Relaxed structures: Fm-3m Pt(111) on P63/mmc MoS2(0001)

4 cells of Pt(111) on 3 of MoS2(0001), with [1-10] along [1-100]; the film is strained by −1.2% and −1.2% in the plane and +1.8% along its normal. The learned potential PET-MAD placed the film on the substrate, for up to three pairs of terminations. DFT then relaxed up to 6 Å on each side of the interface, with the rest of the substrate held and the rest of the film rigid, and the same atoms of each slab alone.

The interface (Mo12Pt24S24), relaxed in r2SCAN+rVV10:
60
Lattice="0 5.4989 0 -4.7622 -2.7494 0 0 0 50.4" pbc="T T F"
S -3.176 -1.832 7.475
S -1.589 0.918 7.475
S -0.001 3.667 7.475
Mo -1.59 -0.916 9.03
Mo -3.177 1.833 9.03
Mo -0.002 1.833 9.03
S -3.177 -1.831 10.586
S -1.589 0.918 10.586
S -0.002 3.668 10.586
S -1.587 -0.916 13.636
S -3.175 1.833 13.636
S 0 1.833 13.636
Mo -3.175 -1.833 15.191
Mo -1.587 0.916 15.191
Mo 0 3.666 15.191
S -1.587 -0.916 16.747
S -3.175 1.833 16.747
S 0 1.833 16.747
S -3.175 -1.833 19.837
S -1.587 0.916 19.837
S 0 3.666 19.837
Mo -1.587 -0.916 21.392
Mo -3.175 1.833 21.392
Mo 0 1.833 21.392
S -3.175 -1.833 22.948
S -1.587 0.916 22.948
S 0 3.666 22.948
S -3.197 1.826 25.954
S -0.01 1.852 25.953
S -1.581 4.577 25.954
Mo -3.185 -1.829 27.492
Mo -1.595 0.918 27.496
Mo -0.009 3.667 27.531
S -1.657 -0.884 29.077
S -0.01 1.767 29.077
S -3.127 1.871 29.073
Pt -2.379 -0.534 31.407
Pt -0.043 0.924 31.411
Pt -2.476 2.201 31.397
Pt -0.052 3.618 31.565
Pt -3.943 -0.425 33.79
Pt -1.589 0.957 33.763
Pt -3.985 2.342 33.777
Pt -1.602 3.683 33.795
Pt -3.132 -1.72 36.074
Pt -0.757 -0.344 36.078
Pt -3.13 1.037 36.075
Pt -0.746 2.401 36.081
Pt -4.697 -1.679 38.366
Pt -2.315 -0.304 38.366
Pt -4.697 1.071 38.366
Pt -2.315 2.446 38.366
Pt -3.902 -0.304 40.657
Pt -1.521 1.071 40.657
Pt -3.902 2.446 40.657
Pt -1.521 3.821 40.657
Pt -3.107 -1.675 42.988
Pt -0.726 -0.3 42.988
Pt -3.107 1.074 42.988
Pt -0.726 2.449 42.988

The strained slab of Fm-3m Pt(111) alone (Pt24), relaxed in r2SCAN+rVV10:
24
Lattice="0 5.4989 0 -4.7622 -2.7494 0 0 0 25.6" pbc="T T F"
Pt -2.482 -0.583 7.044
Pt -0.101 0.792 7.044
Pt -2.482 2.167 7.044
Pt -0.101 3.542 7.044
Pt -4.034 -0.524 9.369
Pt -1.652 0.851 9.369
Pt -4.034 2.225 9.369
Pt -1.652 3.6 9.369
Pt -3.184 -1.804 11.661
Pt -0.803 -0.429 11.661
Pt -3.184 0.945 11.661
Pt -0.803 2.32 11.661
Pt -4.752 -1.772 13.943
Pt -2.371 -0.398 13.943
Pt -4.752 0.977 13.943
Pt -2.371 2.352 13.943
Pt -3.957 -0.397 16.234
Pt -1.576 0.977 16.234
Pt -3.957 2.352 16.234
Pt -1.576 3.727 16.234
Pt -3.163 -1.769 18.566
Pt -0.782 -0.394 18.566
Pt -3.163 0.981 18.566
Pt -0.782 2.355 18.566
